Relaxed point defects in W2N3 (Cm)

Each is one defect in a periodic cell, named by the atoms that it adds and removes. Nearby atoms may have rearranged, and its site needn't be the most stable one. Unless it was free, the lattice is the bulk crystal's, which may come from another functional.

One interstitial N atom (N43W28, net moment 0.6 μB), relaxed in r2SCAN with the lattice free:
71
Lattice="-0.0035 -8.6001 0.0325 -8.2982 0.0157 -5.1015 -7.413 -21.446 -15.2681" pbc="T T T"
N -14.77 -25.733 -18.952
N -14.866 -22.805 -19.022
N -14.845 -20.1 -18.986
W -13.152 -25.751 -17.603
N -11.494 -22.878 -16.459
N -11.566 -25.765 -16.418
N -11.476 -20.037 -16.431
N -9.038 -27.288 -16.243
W -12.399 -21.454 -15.256
W -7.406 -21.459 -15.252
W -9.914 -25.746 -15.187
W -7.388 -24.313 -15.114
W -9.874 -22.909 -15.11
W -12.369 -18.603 -15.127
W -12.362 -15.708 -15.149
W -7.355 -27.22 -14.993
W -9.902 -20.055 -15.021
N -9.079 -24.386 -13.868
N -8.979 -21.488 -13.86
N -11.629 -20.103 -13.87
N -11.501 -17.149 -13.888
N -11.594 -14.217 -13.927
N -9.093 -18.525 -13.85
W -7.366 -21.474 -12.532
W -9.901 -17.157 -12.516
N -8.191 -14.308 -11.456
N -5.682 -24.354 -11.361
N -5.757 -21.465 -11.377
N -8.194 -20.023 -11.406
N -5.682 -18.586 -11.382
N -8.288 -17.163 -11.362
N -10.724 -15.737 -11.371
N -10.816 -12.87 -11.407
N -10.709 -9.991 -11.404
W -9.093 -12.859 -10.267
W -6.595 -17.167 -10.175
W -6.555 -20.014 -10.075
W -9.057 -15.704 -10.076
W -6.545 -14.311 -10.122
W -9.06 -10.004 -10.089
N -8.191 -14.17 -8.992
N -5.693 -12.87 -8.854
N -8.251 -11.52 -8.897
N -5.792 -18.521 -8.822
N -5.789 -15.809 -8.832
N -8.176 -8.55 -8.848
W -9.082 -4.128 -7.569
W -4.138 -12.895 -7.441
W -6.61 -8.559 -7.449
N -4.929 -14.319 -6.267
N -4.938 -11.471 -6.282
N -7.409 -10.009 -6.28
N -5.007 -8.591 -6.278
N -7.409 -7.157 -6.246
N -7.56 -4.341 -6.211
W -3.308 -8.589 -5.094
W -5.811 -4.297 -5.082
W -3.271 -14.331 -4.961
W -3.272 -11.43 -4.984
W -5.771 -10.045 -4.955
W -5.758 -7.146 -4.95
N -2.377 -12.851 -3.774
N -2.497 -7.237 -3.77
N -4.962 -2.934 -3.757
N -2.467 -9.937 -3.744
N -4.869 -8.597 -3.713
N -4.952 -5.643 -3.741
W -3.282 -8.618 -2.339
N -1.22 -6.009 -2.196
N -1.619 -2.893 -1.151
N -1.706 -8.595 -1.113
